Relaxed structures: amorphous SiO2/HfO2 with an oxide layer of 75% Pm and 25% Sr

Each slab has the added oxide between SiO2 below and HfO2 above. Learned potentials melted, quenched and relaxed it. DFT then relaxed only its middle, for up to 12 steps.

A slab (Hf24O107Pm6Si24Sr2), relaxed in r2SCAN:
163
Lattice="10.5 0 0 0 10.5 0 0 0 29" pbc="T T F"
O 7.371 4.934 5.144
O 4.651 5.591 5.115
O 6.246 7.569 5.33
O 1.428 1.684 5.391
O 9.384 2.866 5.385
O 2.756 3.813 5.352
Si 6.162 5.963 5.633
O 9.777 0.232 5.655
O 4.251 1.66 5.817
Si 3.29 5.213 5.934
O 2.093 6.323 5.946
Si 10.389 1.69 5.959
Si 2.782 2.344 6.04
O 6.855 2.518 5.995
Si 8.045 3.649 5.972
O 6.211 10.37 5.956
O 8.3 8.687 6.104
O 0.492 8.458 6.293
Si 6.706 8.83 6.276
Si 5.757 1.38 6.431
Si 9.676 9.382 6.539
Si 1.117 7.121 6.985
O 6.214 5.723 7.238
O 8.59 4.231 7.412
O 3.717 4.89 7.464
O 10.267 6.33 7.471
O 10.495 1.789 7.591
O 2.528 2.356 7.658
O 6.161 8.542 7.773
O 5.701 1.542 8.043
O 9.468 9.701 8.11
Si 9.78 4.975 8.237
O 0.676 4.146 8.275
Si 5.046 5.304 8.27
O 2.06 7.514 8.256
Si 1.121 2.605 8.432
O 5.294 3.945 9.215
Si 6.277 7.781 9.198
Si 6.028 2.439 9.346
O 5.175 6.495 9.344
O 7.803 7.276 9.434
O 7.581 2.805 9.591
O 1.034 9.61 9.645
Si 1.583 8.079 9.738
Si 9.958 10.03 9.663
O 9.135 4.972 9.751
O 1.145 2.441 9.971
O 0.229 7.192 10.165
O 5.589 8.744 10.271
O 9.762 0.918 10.466
Si 9.064 7.413 10.528
O 5.554 1.586 10.63
Si 8.233 3.886 10.639
O 2.921 8.104 10.665
O 9.14 9.056 10.679
O 3.017 1.194 10.889
Si 2.107 2.494 11.243
Si 4.4 8.427 11.376
O 2.861 3.874 11.452
O 7.098 4.582 11.535
Si 4.416 0.955 11.607
O 9.213 3.127 11.709
Pm 4.821 4.966 11.678
Si 9.937 1.657 11.94
O 8.678 6.905 11.964
O 4.464 9.912 12.104
O 4.807 7.133 12.225
O 1.009 2.049 12.389
O 4.329 1.969 12.862
O 9.396 0.814 13.175
Pm 9.897 8.494 13.356
O 1.513 9.476 13.451
Pm 8.212 5.244 13.797
O 5.227 4.249 13.868
Si 5.131 2.639 14.136
O 9.994 6.37 14.113
O 6.334 1.544 14.3
O 2.884 7.209 14.287
Si 2.271 8.666 14.636
Sr 1.766 1.297 14.82
O 5.766 8.724 14.997
O 8.842 9.21 15.082
O 7.227 6.612 15.29
O 3.332 9.687 15.343
Hf 5.296 0.079 15.445
Pm 8.595 1.36 15.355
O 4.153 2.23 15.375
O 7.689 3.598 15.431
Pm 4.909 6.615 15.36
Sr 1.222 5.864 15.483
O 0.023 2.807 15.658
O 0.983 8.368 15.679
Hf 7.478 8.424 16.229
O 7.021 10.474 16.443
O 9.779 0.201 17.142
O 3.146 6.938 17.078
O 5.574 5.09 17.173
O 4.692 0.09 17.34
O 1.997 1.975 17.265
Hf 7.441 4.018 17.303
O 9.374 5.008 17.335
O 1.915 4.625 17.434
Pm 3.907 3.332 17.491
Hf 0.179 8.945 17.467
Hf 0.319 3.284 17.581
O 5.751 7.803 17.599
O 2.049 9.701 17.744
O 8.823 7.877 17.758
O 8.761 2.538 17.893
Hf 3.828 8.744 17.9
O 6.136 2.56 18.007
O 0.648 7.285 18.602
Hf 2.243 6.056 18.903
Hf 5.456 6.214 18.919
Hf 9.377 6.2 18.909
Hf 2.11 0.865 18.967
Hf 5.549 0.921 18.99
Hf 9.205 0.875 18.984
O 3.796 2.007 19.249
O 0.412 2.051 19.234
O 7.395 5.351 19.2
O 3.947 4.862 19.372
O 3.818 7.412 19.427
O 0.215 9.983 19.442
O 7.371 10.499 19.416
O 0.393 4.895 19.477
O 3.925 10.02 19.538
O 2.129 0.808 21.103
O 5.624 0.806 21.097
O 9.133 0.809 21.095
O 2.129 6.056 21.1
O 5.627 6.057 21.099
O 9.13 6.06 21.097
O 2.127 3.534 21.293
O 5.624 3.536 21.288
O 9.126 3.538 21.29
O 2.13 8.783 21.291
O 5.626 8.785 21.295
O 9.129 8.789 21.291
Hf 0.376 4.654 21.583
Hf 3.876 4.655 21.584
Hf 7.376 4.654 21.583
Hf 0.38 9.905 21.584
Hf 3.877 9.904 21.588
Hf 7.377 9.903 21.582
Hf 2.127 2.07 22.685
Hf 5.625 2.069 22.678
Hf 9.127 2.068 22.678
Hf 2.127 7.319 22.683
Hf 5.627 7.318 22.683
Hf 9.128 7.321 22.679
O 7.378 0.779 23.048
O 0.377 0.78 23.055
O 3.878 0.781 23.057
O 0.375 3.221 23.108
O 3.877 3.222 23.111
O 7.374 3.219 23.104
O 0.378 6.031 23.051
O 3.877 6.029 23.055
O 7.379 6.03 23.051
O 0.378 8.473 23.109
O 3.876 8.471 23.115
O 7.377 8.47 23.108

A slab (Hf24O107Pm6Si24Sr2), relaxed in r2SCAN:
163
Lattice="10.5 0 0 0 10.5 0 0 0 30" pbc="T T F"
O 0.847 8.879 5.454
O 0.932 1.259 5.67
O 0.265 6.257 5.781
O 2.784 7.264 5.796
Si 1.23 7.497 6.224
Si 0.783 10.255 6.305
O 1.045 3.868 6.375
O 8.918 4.305 6.443
O 5.348 8.243 6.407
O 4.71 5.647 6.534
Si 10.377 4.962 6.688
Si 4.135 7.156 6.653
Si 1.398 2.364 6.799
O 9.794 10.191 6.902
O 8.168 1.87 7.025
O 2.973 2.084 7.1
O 4.761 0.127 7.191
O 6.418 3.913 7.221
O 2.071 10.156 7.324
Si 7.937 3.423 7.398
O 7.31 9.97 7.406
Si 5.804 9.42 7.475
Si 8.584 0.428 7.649
Si 3.33 0.616 7.73
Si 5.347 4.935 7.85
O 1.03 7.616 7.854
O 0.608 2.029 8.18
O 3.703 7.353 8.212
O 10.328 5.417 8.25
O 4.253 4.157 8.759
O 5.888 6.121 8.872
O 8.192 3.64 8.972
Si 0.256 6.779 9.019
O 5.713 8.797 8.978
O 9.165 0.664 9.17
O 3.46 0.611 9.337
Si 4.938 7.411 9.269
Si 10.466 1.545 9.592
O 1.855 5.647 9.602
Si 2.979 4.507 9.856
O 9.86 7.604 9.963
O 2.462 2.974 10.191
O 1.105 0.856 10.533
Si 2.692 1.404 10.538
Si 8.623 3.796 10.484
O 9.889 2.727 10.597
O 4.742 7.323 10.849
O 9.073 5.236 11.069
O 3.791 4.861 11.224
Sr 7.912 8.042 11.25
O 7.462 3.305 11.511
O 3.459 1.083 11.907
Si 4.585 6.059 11.898
O 8.68 10.261 12.144
O 6.116 5.537 12.167
O 6.043 0.612 12.451
Si 9.529 5.522 12.686
Si 6.864 4.205 12.774
O 4.291 9.213 12.946
Si 4.499 0.347 12.972
Pm 10.038 2.41 13.035
O 0.239 4.569 13.05
O 9.373 7.083 13.003
Si 7.467 0.189 13.191
O 3.835 6.632 13.181
O 1.778 8.39 13.24
O 8.242 4.738 13.509
Pm 10.37 9.357 13.597
O 6.008 3.219 13.702
Si 3.276 8.125 13.661
O 0.827 1.056 13.997
O 8.182 1.417 14.044
O 7.133 9.355 14.033
O 4.232 0.747 14.501
O 5.884 5.346 15.029
Si 5.72 3.748 15.256
O 3.584 8.06 15.251
Pm 2.429 1.835 15.737
Pm 5.549 9.32 15.712
O 9.513 9.63 15.674
O 4.194 3.559 15.754
Sr 8.025 6.028 15.889
O 6.908 3.375 16.332
Pm 4.086 6.004 16.264
Pm 8.544 1.444 16.392
O 1.059 3.479 16.395
O 6.719 0.368 16.739
O 6.115 7.351 16.669
O 0.632 7.723 16.704
O 1.248 10.48 16.672
Si 0.153 9.256 16.751
O 2.475 5.603 18.073
O 2.455 1.945 18.198
O 10.321 1.982 18.335
Hf 1.136 3.754 18.349
O 5.102 5.441 18.326
O 7.646 5.557 18.278
O 10.084 9.492 18.281
O 7.713 2.03 18.447
O 10.394 5.467 18.386
O 4.976 9.158 18.355
O 5.199 2.057 18.475
O 7.522 9 18.52
Hf 1.224 7.13 18.647
O 2.14 8.997 18.641
Hf 6.476 3.739 18.655
Hf 6.43 7.3 18.712
Hf 6.426 0.288 18.791
Hf 1.248 0.366 18.807
Hf 3.806 2.072 19.903
O 2.638 3.793 19.912
Hf 3.783 5.47 19.902
Hf 9.043 5.507 19.908
Hf 3.724 9.023 19.948
Hf 9.091 2.066 19.981
Hf 8.957 9.041 19.976
O 7.877 3.816 20.134
O 2.676 7.144 20.142
O 7.916 0.304 20.231
O 2.694 0.361 20.22
O 7.927 7.226 20.19
O 10.428 3.745 20.327
O 5.173 7.295 20.329
O 10.444 7.362 20.256
O 5.163 0.271 20.416
O 10.453 0.318 20.418
O 5.202 3.817 20.359
O 4.052 2.047 22.045
O 9.299 2.046 22.042
O 4.047 5.539 22.047
O 9.296 5.539 22.049
O 4.05 9.038 22.049
O 9.298 9.036 22.047
O 1.324 2.042 22.242
O 6.575 2.041 22.237
O 6.573 5.54 22.244
O 1.324 9.038 22.245
O 6.574 9.039 22.242
O 1.322 5.541 22.251
Hf 0.212 0.291 22.529
Hf 5.462 0.291 22.531
Hf 0.209 3.79 22.534
Hf 5.458 3.79 22.53
Hf 0.209 7.29 22.537
Hf 5.459 7.288 22.531
Hf 2.796 2.041 23.629
Hf 8.046 2.041 23.626
Hf 2.795 5.539 23.634
Hf 8.044 5.539 23.632
Hf 2.795 9.039 23.633
Hf 8.044 9.039 23.63
O 4.09 0.292 24.001
O 9.338 0.293 23.996
O 4.087 3.79 24.004
O 9.338 3.789 24.006
O 4.087 7.289 24.002
O 9.336 7.29 24.007
O 1.649 0.291 24.055
O 6.899 0.292 24.055
O 1.647 3.789 24.061
O 6.897 3.789 24.055
O 1.646 7.292 24.065
O 6.896 7.291 24.058
